Relaxed structures: Pm-3m RuAl(111) on Fm-3m Rb2PbCl6(111)

3 cells of RuAl(111) on 1 of Rb2PbCl6(111), with [11-2] along [10-1]; the film is strained by −1.7% and −1.7% in the plane and +1.4% along its normal. The learned potential PET-MAD placed the film on the substrate, for up to three pairs of terminations. DFT then relaxed up to 6 Å on each side of the interface, with the rest of the substrate held and the rest of the film rigid, and the same atoms of each slab alone.

The interface (21 Al, 24 Cl, 4 Pb, 8 Rb and 21 Ru atoms), relaxed in r2SCAN+rVV10:
78
Lattice="7.1708 0 0 -3.5854 6.2101 0 0 0 50.4" pbc="T T F"
Cl 1.812 1.059 7.638
Cl 5.348 1.053 7.649
Cl 3.582 4.119 7.635
Rb 0.001 4.142 7.908
Pb 0.003 0.004 9.053
Cl -0.001 2.054 10.575
Rb 3.586 2.073 10.618
Cl -1.809 5.188 10.572
Cl 1.814 5.186 10.572
Rb 0 0 13.525
Cl 3.585 0.002 13.526
Cl 1.794 3.104 13.526
Cl 5.377 3.104 13.526
Pb 3.585 2.07 14.989
Cl 1.794 1.036 16.451
Cl 5.377 1.036 16.451
Rb 0 4.14 16.452
Cl 3.585 4.138 16.451
Cl 0 2.071 19.381
Rb 3.585 2.07 19.38
Cl -1.791 5.174 19.381
Cl 1.791 5.174 19.381
Pb 0 4.14 20.843
Rb 0 0 22.307
Cl -1.791 3.106 22.306
Cl 1.791 3.106 22.306
Cl 0 6.208 22.306
Rb -0.014 4.136 24.917
Cl 2.002 0.666 25.794
Cl 5.552 1.434 25.842
Cl 3.108 4.123 25.87
Pb -0.009 0.022 27.321
Rb 3.55 2.056 28.29
Cl 0.516 2.146 29.941
Cl -2.038 4.758 29.94
Cl 1.519 5.67 29.943
Ru 0.003 0.062 31.46
Ru 0.003 4.202 31.471
Ru 3.589 2.134 31.942
Al 0.988 2.131 32.425
Al -2.284 4.385 32.425
Al 1.304 6.091 32.426
Ru 2.485 0.221 33.147
Ru 5.797 2.132 33.147
Ru 2.484 4.044 33.147
Al 0.004 0.064 34.038
Al 0.004 4.204 34.042
Al 3.589 2.134 34.382
Ru 4.811 0.022 34.984
Ru 1.149 2.134 34.984
Ru -2.362 4.249 34.984
Al 2.407 0.085 35.843
Al -1.214 2.135 35.844
Al 2.405 4.184 35.844
Ru 0.004 0.063 36.683
Ru 0.003 4.204 36.684
Ru 3.589 2.134 36.785
Al 4.783 0.063 37.611
Al 1.198 2.133 37.611
Al -2.388 4.203 37.611
Ru 2.395 0.064 38.474
Ru -1.191 2.134 38.474
Ru 2.395 4.204 38.474
Al 0.004 0.063 39.343
Al 3.59 2.133 39.343
Al 0.004 4.203 39.343
Ru 4.785 0.063 40.205
Ru 1.2 2.133 40.205
Ru -2.386 4.203 40.205
Al 2.396 0.063 41.046
Al -1.19 2.133 41.046
Al 2.396 4.203 41.046
Ru 0.007 0.064 41.991
Ru 3.592 2.134 41.991
Ru 0.007 4.204 41.991
Al 4.787 0.063 42.715
Al 1.202 2.133 42.715
Al -2.383 4.203 42.715

The strained slab of Pm-3m RuAl(111) alone (21 Al and 21 Ru atoms), relaxed in r2SCAN+rVV10:
42
Lattice="7.1708 0 0 -3.5854 6.2101 0 0 0 25.6" pbc="T T F"
Ru 0.003 0.063 7.239
Ru 3.589 2.133 7.239
Ru 0.003 4.203 7.239
Al 4.783 0.063 8.019
Al 1.198 2.133 8.019
Al -2.388 4.203 8.019
Ru 2.392 0.062 8.822
Ru -1.193 2.132 8.822
Ru 2.392 4.202 8.822
Al 0.001 0.061 9.733
Al 3.587 2.131 9.733
Al 0.001 4.201 9.733
Ru 4.781 0.059 10.594
Ru 1.196 2.13 10.594
Ru -2.39 4.199 10.594
Al 2.392 0.061 11.449
Al -1.194 2.131 11.449
Al 2.392 4.201 11.449
Ru 0.002 0.062 12.307
Ru 3.587 2.132 12.307
Ru 0.002 4.202 12.307
Al 4.782 0.062 13.207
Al 1.197 2.132 13.207
Al -2.389 4.202 13.207
Ru 2.393 0.062 14.069
Ru -1.192 2.132 14.069
Ru 2.393 4.202 14.069
Al 0.003 0.062 14.938
Al 3.588 2.132 14.938
Al 0.003 4.202 14.938
Ru 4.784 0.062 15.8
Ru 1.199 2.132 15.8
Ru -2.387 4.202 15.8
Al 2.395 0.062 16.642
Al -1.191 2.132 16.642
Al 2.395 4.202 16.642
Ru 0.006 0.062 17.585
Ru 3.591 2.132 17.585
Ru 0.006 4.202 17.585
Al 4.786 0.062 18.31
Al 1.201 2.132 18.31
Al -2.385 4.202 18.31

The interface (21 Al, 24 Cl, 4 Pb, 8 Rb and 21 Ru atoms), relaxed in r2SCAN+rVV10:
78
Lattice="7.1708 0 0 -3.5854 6.2101 0 0 0 48" pbc="T T F"
Cl 1.812 1.059 6.703
Cl 5.348 1.053 6.713
Cl 3.582 4.119 6.699
Rb 0.001 4.142 6.972
Pb 0.003 0.004 8.118
Cl -0.001 2.054 9.639
Cl -1.809 5.188 9.636
Cl 1.814 5.186 9.637
Rb 3.586 2.073 9.682
Rb 0 0 12.589
Cl 3.585 0.002 12.59
Cl 1.794 3.104 12.59
Cl 5.377 3.104 12.59
Pb 3.585 2.07 14.053
Cl 1.794 1.036 15.516
Cl 5.377 1.036 15.516
Rb 0 4.14 15.517
Cl 3.585 4.138 15.516
Cl 0 2.071 18.445
Rb 3.585 2.07 18.444
Cl -1.791 5.174 18.445
Cl 1.791 5.174 18.445
Pb 0 4.14 19.908
Rb 0 0 21.372
Cl -1.791 3.106 21.371
Cl 1.791 3.106 21.371
Cl 0 6.208 21.371
Rb 0.024 4.141 23.942
Cl 3.986 4.085 24.645
Cl 5.185 0.739 24.655
Cl 1.692 1.389 24.658
Pb -3.544 6.206 26.107
Rb 3.634 2.072 27.15
Cl -0.319 2.125 28.562
Cl 1.998 4.793 28.563
Cl -1.473 5.474 28.552
Al 1.154 2.056 30.339
Al -2.264 4.231 30.332
Al 1.327 6.105 30.339
Ru 2.528 0.103 30.909
Ru 5.912 2.063 30.91
Ru 2.532 4.013 30.911
Al 0.074 4.13 31.948
Al -3.514 6.201 31.938
Al 3.656 2.057 32.064
Ru 1.246 2.058 32.79
Ru -2.31 4.146 32.788
Ru 1.279 6.182 32.79
Al -1.131 2.06 33.654
Al 2.466 4.123 33.653
Al -1.119 6.205 33.651
Ru 0.071 4.13 34.544
Ru -3.512 6.198 34.541
Ru 3.657 2.058 34.567
Al 1.261 2.059 35.383
Al -2.317 4.133 35.381
Al 1.271 6.195 35.382
Ru -1.124 2.059 36.295
Ru 2.462 4.129 36.295
Ru -1.124 6.199 36.295
Al 3.658 2.058 37.167
Al 0.072 4.128 37.167
Al -3.513 6.198 37.167
Ru 1.269 2.058 38.004
Ru -2.316 4.128 38.004
Ru 1.269 6.198 38.004
Al -1.122 2.059 38.87
Al 2.464 4.129 38.87
Al -1.122 6.199 38.87
Ru 3.658 2.058 39.796
Ru 0.072 4.128 39.796
Ru -3.513 6.198 39.796
Al 1.269 2.057 40.598
Al -2.317 4.127 40.598
Al 1.269 6.197 40.598
Ru -1.119 2.055 41.338
Ru 2.466 4.125 41.338
Ru -1.119 6.196 41.338

The strained slab of Pm-3m RuAl(111) alone (21 Al and 21 Ru atoms), relaxed in r2SCAN+rVV10:
42
Lattice="7.1708 0 0 -3.5854 6.2101 0 0 0 25.6" pbc="T T F"
Al 1.267 2.06 7.286
Al -2.314 4.134 7.286
Al 1.272 6.198 7.286
Ru -1.124 2.057 7.984
Ru 2.465 4.125 7.985
Ru -1.121 6.199 7.985
Al 3.659 2.058 8.954
Al 0.074 4.128 8.952
Al -3.512 6.198 8.952
Ru 1.268 2.058 9.78
Ru -2.316 4.128 9.78
Ru 1.269 6.197 9.78
Al -1.121 2.058 10.633
Al 2.464 4.128 10.633
Al -1.121 6.199 10.633
Ru 3.659 2.058 11.52
Ru 0.074 4.128 11.519
Ru -3.512 6.198 11.519
Al 1.268 2.057 12.367
Al -2.317 4.127 12.367
Al 1.269 6.197 12.367
Ru -1.122 2.057 13.269
Ru 2.464 4.127 13.269
Ru -1.122 6.197 13.269
Al 3.66 2.057 14.141
Al 0.074 4.127 14.141
Al -3.511 6.197 14.141
Ru 1.271 2.057 14.978
Ru -2.314 4.127 14.978
Ru 1.271 6.197 14.978
Al -1.12 2.058 15.844
Al 2.466 4.128 15.844
Al -1.12 6.197 15.844
Ru 3.66 2.057 16.77
Ru 0.074 4.127 16.77
Ru -3.511 6.197 16.77
Al 1.271 2.056 17.572
Al -2.315 4.126 17.572
Al 1.271 6.196 17.572
Ru -1.117 2.054 18.312
Ru 2.469 4.124 18.312
Ru -1.117 6.194 18.312
